Relaxed crystal structures

Y2Ti3O9 (Pnma), relaxed in r2SCAN:
{"group": "Pnma", "cell": {"a": 16.378, "b": 7.613, "c": 5.265}, "sites": [["Y", "4c", 0.0167, 0.25, 0.4902], ["Y", "4c", 0.1864, 0.25, 0.0166], ["Ti", "4a", 0, 0, 0], ["Ti", "8d", 0.1662, 0.5074, 0.5046], ["O", "4c", 0.1546, 0.25, 0.6036], ["O", "4c", 0.33, 0.25, 0.9377], ["O", "4c", 0.492, 0.25, 0.587], ["O", "8d", 0.062, 0.5307, 0.6861], ["O", "8d", 0.0958, 0.0664, 0.2081], ["O", "8d", 0.242, 0.534, 0.7724]]}

Pb2TiO4 (Pnma), relaxed in r2SCAN:
{"group": "Pnma", "cell": {"a": 11.866, "b": 7.437, "c": 5.643}, "sites": [["Pb", "4a", 0, 0, 0], ["Pb", "4c", 0.2194, 0.25, 0.4924], ["Ti", "4c", 0.4015, 0.25, 0.9314], ["O", "4c", 0.0416, 0.25, 0.708], ["O", "4c", 0.4111, 0.25, 0.2548], ["O", "8d", 0.1672, 0.5589, 0.2909]]}

KTi3NbO9 (Pmn21), relaxed in r2SCAN:
{"group": "Pmn2_1", "cell": {"a": 3.785, "b": 6.387, "c": 14.934}, "sites": [["K", "2a", 0, 0.2328, 0], ["Ti", "2a", 0, 0.2326, 0.3763], ["Ti", "2a", 0, 0.6833, 0.3002], ["Ti", "2a", 0, 0.6957, 0.7158], ["Nb", "2a", 0, 0.2432, 0.6224], ["O", "2a", 0, 0.169, 0.5021], ["O", "2a", 0, 0.344, 0.2441], ["O", "2a", 0, 0.3539, 0.7642], ["O", "2a", 0, 0.5284, 0.4015], ["O", "2a", 0, 0.5425, 0.607], ["O", "2a", 0, 0.7648, 0.8486], ["O", "2a", 0, 0.7558, 0.1562], ["O", "2a", 0, 0.9449, 0.6641], ["O", "2a", 0, 0.9348, 0.3484]]}

ErY3Ti4Si2O18 (P21), relaxed in r2SCAN:
{"group": "P2_1", "cell": {"a": 4.855, "b": 11.134, "c": 12.295, "beta": 95.7}, "sites": [["Er", "2a", 0.1947, 0.0006, 0.0687], ["Y", "2a", 0.2352, 0.7212, 0.5777], ["Y", "2a", 0.2649, 0.9966, 0.4214], ["Y", "2a", 0.3023, 0.718, 0.9315], ["Ti", "2a", 0.0506, 0.1966, 0.8502], ["Ti", "2a", 0.084, 0.5224, 0.3602], ["Ti", "2a", 0.4159, 0.1949, 0.6399], ["Ti", "2a", 0.4496, 0.5217, 0.1491], ["Si", "2a", 0.1784, 0.2639, 0.2471], ["Si", "2a", 0.321, 0.4538, 0.7535], ["O", "2a", 0.0539, 0.9069, 0.5622], ["O", "2a", 0.0784, 0.8091, 0.0669], ["O", "2a", 0.0839, 0.1472, 0.5538], ["O", "2a", 0.1171, 0.5709, 0.064], ["O", "2a", 0.1572, 0.7601, 0.7538], ["O", "2a", 0.188, 0.5227, 0.6439], ["O", "2a", 0.2302, 0.3091, 0.7463], ["O", "2a", 0.2327, 0.0664, 0.7449], ["O", "2a", 0.2449, 0.1987, 0.1341], ["O", "2a", 0.2486, 0.5179, 0.8661], ["O", "2a", 0.2675, 0.6512, 0.2549], ["O", "2a", 0.2708, 0.4085, 0.2532], ["O", "2a", 0.3126, 0.1951, 0.3564], ["O", "2a", 0.3432, 0.9591, 0.2442], ["O", "2a", 0.3815, 0.1472, 0.9356], ["O", "2a", 0.4162, 0.5704, 0.4463], ["O", "2a", 0.4194, 0.9113, 0.9355], ["O", "2a", 0.4451, 0.811, 0.437]]}

La2Ti2SiO9 (C2/m), relaxed in r2SCAN:
{"group": "C2/m", "cell": {"a": 17.025, "b": 5.744, "c": 7.66, "beta": 111.09}, "sites": [["La", "4i", 0.1057, 0, 0.6947], ["La", "4i", 0.2114, 0, 0.3042], ["Ti", "4g", 0, 0.2412, 0], ["Ti", "4i", 0.4187, 0, 0.5523], ["Si", "4i", 0.3382, 0, 0.0208], ["O", "4h", 0, 0.2783, 0.5], ["O", "4i", 0.0242, 0, 0.1779], ["O", "4i", 0.2451, 0, 0.8695], ["O", "4i", 0.3463, 0, 0.2368], ["O", "4i", 0.4726, 0, 0.814], ["O", "8j", 0.1169, 0.2576, 0.0126], ["O", "8j", 0.1605, 0.2604, 0.4819]]}

La2Ti2SiO9 (P21/c), relaxed in r2SCAN:
{"group": "P2_1/c", "cell": {"a": 12.801, "b": 11.582, "c": 4.964, "beta": 95.13}, "sites": [["La", "4e", 0.0702, 0.6386, 0.9414], ["La", "4e", 0.5784, 0.3643, 0.9756], ["Ti", "4e", 0.8472, 0.8327, 0.7977], ["Ti", "4e", 0.3564, 0.1687, 0.8285], ["Si", "4e", 0.2473, 0.9159, 0.9262], ["O", "4e", 0.5673, 0.5557, 0.7966], ["O", "4e", 0.0716, 0.4423, 0.8229], ["O", "4e", 0.5617, 0.7866, 0.8456], ["O", "4e", 0.0713, 0.2139, 0.8805], ["O", "4e", 0.7538, 0.4118, 0.9029], ["O", "4e", 0.6479, 0.1546, 0.9546], ["O", "4e", 0.7474, 0.945, 0.9821], ["O", "4e", 0.7453, 0.7095, 0.9833], ["O", "4e", 0.1394, 0.8498, 0.9894]]}

RbTi3NbO9 (Pmn21), relaxed in r2SCAN:
{"group": "Pmn2_1", "cell": {"a": 3.801, "b": 6.398, "c": 14.993}, "sites": [["Rb", "2a", 0, 0.2164, 0], ["Ti", "2a", 0, 0.2363, 0.3747], ["Ti", "2a", 0, 0.6865, 0.2976], ["Ti", "2a", 0, 0.6972, 0.7156], ["Nb", "2a", 0, 0.2445, 0.6214], ["O", "2a", 0, 0.1746, 0.5008], ["O", "2a", 0, 0.3429, 0.2428], ["O", "2a", 0, 0.3519, 0.7627], ["O", "2a", 0, 0.5296, 0.3981], ["O", "2a", 0, 0.5419, 0.6077], ["O", "2a", 0, 0.7637, 0.8477], ["O", "2a", 0, 0.7568, 0.1544], ["O", "2a", 0, 0.9372, 0.3457], ["O", "2a", 0, 0.9452, 0.6631]]}
